Relaxed point defects in Ti5Al2C3 (R-3m)

Each is one defect in a periodic cell, named by the atoms that it adds and removes. Nearby atoms may have rearranged, and its site needn't be the most stable one. Unless it was free, the lattice is the bulk crystal's, which may come from another functional.

Cl in place of one C atom (Al18C26ClTi45), relaxed in r2SCAN:
90
Lattice="-3.0635 3.5374 16.1781 -7.6588 -4.4218 16.1781 -1.5318 -0.8844 32.3563" pbc="T T T"
Ti -3.06 -1.767 6.948
Ti -1.529 0.885 6.949
C -1.53 -0.883 8.093
Al -3.066 -1.77 11.509
Al -1.528 0.885 11.513
Ti -4.591 -2.651 13.796
Ti -3.068 -0.01 13.79
C -6.123 -3.535 14.878
C -4.592 -0.884 14.878
C -1.532 -0.884 14.877
C -3.07 1.776 14.862
Ti -1.632 0.946 16.114
Ti -7.653 -4.418 16.177
Ti -6.11 -1.775 16.17
Ti -3.075 -1.775 16.17
Ti -4.592 0.883 16.176
C -4.592 -2.651 17.463
C -3.067 0.005 17.47
Ti -6.123 -3.535 18.551
Ti -4.594 -0.885 18.551
Ti -3.075 1.778 18.555
Ti -1.682 -0.971 18.657
Al -7.651 -4.417 20.843
Al -4.592 0.883 20.843
Al -6.089 -1.786 20.874
Al -3.094 -1.786 20.874
Ti -6.124 -3.536 23.132
Ti -7.655 -0.883 23.117
Ti -4.593 -0.882 23.133
Ti -1.53 -0.883 23.118
Ti -3.062 1.771 23.127
C -7.657 -2.65 24.271
C -4.593 -2.652 24.277
C -6.126 0.001 24.271
C -3.06 0.002 24.271
Ti -7.657 -4.421 25.415
Ti -6.127 -1.766 25.417
Ti -3.059 -1.766 25.417
Ti -4.593 0.887 25.416
Al -6.129 -3.538 27.692
Al -7.658 -0.878 27.688
Al -4.597 -0.881 27.687
Al -1.526 -0.881 27.686
Al -3.061 1.772 27.691
Ti -7.655 -4.42 29.988
Ti -9.18 -1.753 29.969
Ti -6.13 -1.753 29.968
Ti -3.059 -1.766 29.964
Ti -4.606 0.886 29.968
C -4.583 -2.646 31.04
C -3.061 -0.01 31.04
C -7.656 -2.648 31.055
C -6.125 0.003 31.056
Ti -6.02 -3.476 32.292
Ti -7.655 -0.866 32.348
Ti -3.06 1.651 32.292
Ti -4.595 -0.882 32.355
C -9.194 -1.763 33.648
C -6.117 -1.763 33.648
C -3.06 -1.767 33.643
C -4.593 0.878 33.648
Cl -7.656 -4.42 33.695
Ti -4.58 -2.644 34.734
Ti -6.127 0.002 34.729
Ti -3.061 -0.015 34.733
Ti -7.657 -2.477 34.836
Al -9.203 -3.526 37.031
Al -6.107 -3.526 37.031
Al -4.595 -0.881 37.021
Al -7.655 -0.843 37.052
Ti -7.656 -2.651 39.295
Ti -6.124 0.001 39.311
C -7.657 -4.421 40.443
C -9.188 -1.769 40.449
C -6.125 -1.769 40.449
C -4.592 0.887 40.449
Ti -9.187 -3.537 41.592
Ti -6.126 -3.537 41.59
Ti -7.657 -0.885 41.595
Ti -4.592 -0.884 41.594
Al -7.653 -2.656 43.866
Al -6.125 -0.003 43.865
Ti -9.172 -3.536 46.147
Ti -7.647 -0.895 46.146
C -9.184 -1.769 47.234
C -9.187 -3.544 49.826
C -7.649 -0.879 49.826
Ti -9.037 -1.855 51.014
Al -10.718 -2.67 53.209
Ti -10.72 -2.65 57.77
